Relaxed structures: Cu2CrSe4

In a sheet of Cu2CrSe4, one Cu atom in 8 was replaced by Al, Ga or Bi. All runs used one cell of 28 atoms, in which the atoms and the in-plane lattice relaxed.

A sheet of Cu2CrSe4, relaxed in r2SCAN:
28
Lattice="10.8346 0 0 0 10.8346 0 0 0 15.8571" pbc="T T F"
Se 4.152 1.265 6.546
Se 9.57 1.265 6.546
Se 1.265 4.152 6.546
Se 6.682 4.152 6.546
Se 4.152 6.682 6.546
Se 9.57 6.682 6.546
Se 1.265 9.57 6.546
Se 6.682 9.57 6.546
Cr 0 0 7.929
Cu 2.709 0 7.929
Cr 5.417 0 7.929
Cu 8.126 0 7.929
Cu 0 2.709 7.929
Cu 5.417 2.709 7.929
Cr 0 5.417 7.929
Cu 2.709 5.417 7.929
Cr 5.417 5.417 7.929
Cu 8.126 5.417 7.929
Cu 0 8.126 7.929
Cu 5.417 8.126 7.929
Se 1.265 1.265 9.311
Se 6.682 1.265 9.311
Se 4.152 4.152 9.311
Se 9.57 4.152 9.311
Se 1.265 6.682 9.311
Se 6.682 6.682 9.311
Se 4.152 9.57 9.311
Se 9.57 9.57 9.311

A sheet of Cu2CrSe4, relaxed in PBEsol:
28
Lattice="10.6984 0 0 0 10.6984 0 0 0 15.8571" pbc="T T F"
Se 4.09 1.26 6.539
Se 9.439 1.26 6.539
Se 1.26 4.09 6.539
Se 6.609 4.09 6.539
Se 4.09 6.609 6.539
Se 9.439 6.609 6.539
Se 1.26 9.439 6.539
Se 6.609 9.439 6.539
Cr 0 0 7.929
Cu 2.675 0 7.929
Cr 5.349 0 7.929
Cu 8.024 0 7.929
Cu 0 2.675 7.929
Cu 5.349 2.675 7.929
Cr 0 5.349 7.929
Cu 2.675 5.349 7.929
Cr 5.349 5.349 7.929
Cu 8.024 5.349 7.929
Cu 0 8.024 7.929
Cu 5.349 8.024 7.929
Se 1.26 1.26 9.318
Se 6.609 1.26 9.318
Se 4.09 4.09 9.318
Se 9.439 4.09 9.318
Se 1.26 6.609 9.318
Se 6.609 6.609 9.318
Se 4.09 9.439 9.318
Se 9.439 9.439 9.318

A sheet of Cu2CrSe4, relaxed in r2SCAN+rVV10:
28
Lattice="10.7593 0 0 0 10.7593 0 0 0 15.8571" pbc="T T F"
Se 4.118 1.262 6.541
Se 9.498 1.262 6.541
Se 1.262 4.118 6.541
Se 6.641 4.118 6.541
Se 4.118 6.641 6.541
Se 9.498 6.641 6.541
Se 1.262 9.498 6.541
Se 6.641 9.498 6.541
Cr 0 0 7.929
Cu 2.69 0 7.929
Cr 5.38 0 7.929
Cu 8.069 0 7.929
Cu 0 2.69 7.929
Cu 5.38 2.69 7.929
Cr 0 5.38 7.929
Cu 2.69 5.38 7.929
Cr 5.38 5.38 7.929
Cu 8.069 5.38 7.929
Cu 0 8.069 7.929
Cu 5.38 8.069 7.929
Se 1.262 1.262 9.316
Se 6.641 1.262 9.316
Se 4.118 4.118 9.316
Se 9.498 4.118 9.316
Se 1.262 6.641 9.316
Se 6.641 6.641 9.316
Se 4.118 9.498 9.316
Se 9.498 9.498 9.316

Al substituting for Cu in a sheet of Cu2CrSe4, 1 in 8, spin-polarized, relaxed in r2SCAN:
28
Lattice="10.814 0 0 0 11.1441 0 0 0 15.8571" pbc="T T F"
Se 4.157 1.297 6.548
Se 9.582 1.308 6.525
Se 1.232 4.264 6.525
Se 6.657 4.275 6.548
Se 4.142 6.849 6.569
Se 9.496 6.918 6.574
Se 1.318 9.798 6.574
Se 6.672 9.868 6.569
Cu 2.718 0.046 7.931
Cr 5.407 0.008 7.929
Cu 8.096 0.046 7.927
Al 0 2.786 7.929
Cu 5.407 2.786 7.929
Cu 2.718 5.526 7.927
Cu 8.096 5.526 7.931
Cr 5.407 5.564 7.929
Cr 0 5.705 7.929
Cu 0 8.358 7.929
Cu 5.407 8.358 7.929
Cr 0 11.011 7.929
Se 1.232 1.308 9.332
Se 6.657 1.297 9.309
Se 4.157 4.275 9.309
Se 9.582 4.264 9.332
Se 6.672 6.849 9.288
Se 1.318 6.918 9.283
Se 9.496 9.798 9.283
Se 4.142 9.868 9.288

Al substituting for Cu in a sheet of Cu2CrSe4, 1 in 8, spin-polarized, relaxed in PBEsol:
28
Lattice="10.6694 0 0 0 10.9713 0 0 0 15.8571" pbc="T T F"
Se 4.086 1.29 6.544
Se 9.443 1.276 6.505
Se 1.227 4.209 6.505
Se 6.584 4.196 6.544
Se 4.076 6.756 6.56
Se 9.371 6.81 6.565
Se 1.298 9.647 6.565
Se 6.593 9.701 6.56
Cu 2.674 0.039 7.932
Cr 5.335 0.008 7.929
Cu 7.995 0.039 7.925
Al 0 2.743 7.929
Cu 5.335 2.743 7.929
Cu 2.674 5.446 7.925
Cu 7.995 5.446 7.932
Cr 5.335 5.478 7.929
Cr 0 5.605 7.929
Cu 0 8.228 7.929
Cu 5.335 8.228 7.929
Cr 0 10.852 7.929
Se 6.584 1.29 9.313
Se 4.086 4.196 9.313
Se 1.298 6.81 9.292
Se 6.593 6.756 9.297
Se 9.371 9.647 9.292
Se 4.076 9.701 9.297
Se 1.227 1.276 9.353
Se 9.443 4.209 9.353

Ga substituting for Cu in a sheet of Cu2CrSe4, 1 in 8, spin-polarized, relaxed in r2SCAN:
28
Lattice="10.8125 0 0 0 11.175 0 0 0 15.8571" pbc="T T F"
Se 9.577 1.292 6.523
Se 1.236 4.296 6.523
Se 4.155 1.3 6.552
Se 6.657 4.287 6.552
Se 4.142 6.867 6.571
Se 9.493 6.941 6.574
Se 1.319 9.821 6.574
Se 6.671 9.896 6.571
Cu 2.718 0.043 7.93
Cr 5.406 0.009 7.929
Cu 8.095 0.043 7.928
Ga 0 2.794 7.929
Cu 5.406 2.794 7.929
Cu 2.718 5.544 7.928
Cu 8.095 5.544 7.93
Cr 5.406 5.579 7.929
Cr 0 5.73 7.929
Cu 0 8.381 7.929
Cu 5.406 8.381 7.929
Cr 0 11.032 7.929
Se 1.236 1.292 9.335
Se 6.657 1.3 9.306
Se 4.155 4.287 9.306
Se 9.577 4.296 9.335
Se 1.319 6.941 9.283
Se 6.671 6.867 9.287
Se 9.493 9.821 9.283
Se 4.142 9.896 9.287

Ga substituting for Cu in a sheet of Cu2CrSe4, 1 in 8, spin-polarized, relaxed in PBEsol:
28
Lattice="10.6866 0 0 0 11.0081 0 0 0 15.8571" pbc="T T F"
Se 4.094 1.293 6.546
Se 9.453 1.255 6.514
Se 1.233 4.249 6.514
Se 6.592 4.211 6.546
Se 4.082 6.78 6.565
Se 9.386 6.844 6.566
Se 1.301 9.669 6.566
Se 6.604 9.733 6.565
Cu 2.682 0.029 7.923
Cr 5.343 0.007 7.929
Cu 8.004 0.029 7.934
Ga 0 2.752 7.929
Cu 5.343 2.752 7.929
Cu 2.682 5.475 7.934
Cr 5.343 5.497 7.929
Cu 8.004 5.475 7.923
Cr 0 5.636 7.929
Cu 0 8.256 7.929
Cu 5.343 8.256 7.929
Cr 0 10.876 7.929
Se 1.233 1.255 9.343
Se 6.592 1.293 9.311
Se 4.094 4.211 9.311
Se 9.453 4.249 9.343
Se 1.301 6.844 9.291
Se 6.604 6.78 9.292
Se 4.082 9.733 9.292
Se 9.386 9.669 9.291

Bi substituting for Cu in a sheet of Cu2CrSe4, 1 in 8, spin-polarized, relaxed in r2SCAN:
28
Lattice="10.8911 0 0 0 11.766 0 0 0 15.8571" pbc="T T F"
Se 9.66 0.985 6.454
Se 1.231 4.898 6.454
Se 4.155 1.346 6.624
Se 6.736 4.537 6.624
Se 4.234 7.244 6.564
Se 9.506 7.412 6.616
Se 1.385 10.236 6.616
Se 6.657 10.405 6.564
Cr 5.446 0.002 7.929
Bi 0 2.941 7.929
Cu 5.446 2.941 7.929
Cr 5.446 5.881 7.929
Cu 2.773 5.964 7.916
Cu 8.118 5.964 7.941
Cr 0 6.229 7.929
Cu 0 8.824 7.929
Cu 5.446 8.824 7.929
Cr 0 11.42 7.929
Cu 2.773 11.685 7.941
Cu 8.118 11.685 7.916
Se 6.736 1.346 9.233
Se 4.155 4.537 9.233
Se 1.385 7.412 9.242
Se 9.506 10.236 9.242
Se 6.657 7.244 9.293
Se 4.234 10.405 9.293
Se 1.231 0.985 9.403
Se 9.66 4.898 9.403

Bi substituting for Cu in a sheet of Cu2CrSe4, 1 in 8, spin-polarized, relaxed in PBEsol:
28
Lattice="10.7052 0 0 0 11.6197 0 0 0 15.8571" pbc="T T F"
Se 9.497 0.941 6.452
Se 1.209 4.869 6.452
Se 4.075 1.332 6.622
Se 6.63 4.477 6.622
Se 4.153 7.167 6.557
Se 9.35 7.329 6.595
Se 1.355 10.101 6.595
Se 6.552 10.262 6.557
Bi 0 2.905 7.929
Cu 5.353 2.905 7.929
Cr 5.353 5.82 7.929
Cu 2.713 5.905 7.929
Cu 7.992 5.905 7.928
Cr 0 6.158 7.929
Cu 0 8.715 7.929
Cu 5.353 8.715 7.929
Cr 0 11.271 7.929
Cu 2.713 11.524 7.928
Cu 7.992 11.524 7.929
Cr 5.353 11.61 7.929
Se 6.63 1.332 9.235
Se 4.075 4.477 9.235
Se 6.552 7.167 9.3
Se 1.355 7.329 9.262
Se 9.35 10.101 9.262
Se 4.153 10.262 9.3
Se 1.209 0.941 9.405
Se 9.497 4.869 9.405

Bi substituting for Cu in a sheet of Cu2CrSe4, 1 in 8, spin-polarized, relaxed in r2SCAN+rVV10:
28
Lattice="10.7959 0 0 0 11.6863 0 0 0 15.8571" pbc="T T F"
Se 9.573 0.979 6.443
Se 1.223 4.864 6.443
Se 4.11 1.344 6.621
Se 6.686 4.499 6.621
Se 4.194 7.2 6.557
Se 9.416 7.368 6.608
Se 1.38 10.161 6.608
Se 6.602 10.329 6.557
Cr 5.398 0.002 7.929
Bi 0 2.922 7.929
Cu 5.398 2.922 7.929
Cr 5.398 5.842 7.929
Cu 2.744 5.924 7.915
Cu 8.052 5.924 7.942
Cr 0 6.187 7.929
Cu 0 8.765 7.929
Cu 5.398 8.765 7.929
Cr 0 11.342 7.929
Cu 2.744 11.606 7.942
Cu 8.052 11.606 7.915
Se 6.686 1.344 9.236
Se 4.11 4.499 9.236
Se 1.38 7.368 9.249
Se 9.416 10.161 9.249
Se 6.602 7.2 9.3
Se 4.194 10.329 9.3
Se 1.223 0.979 9.414
Se 9.573 4.864 9.414
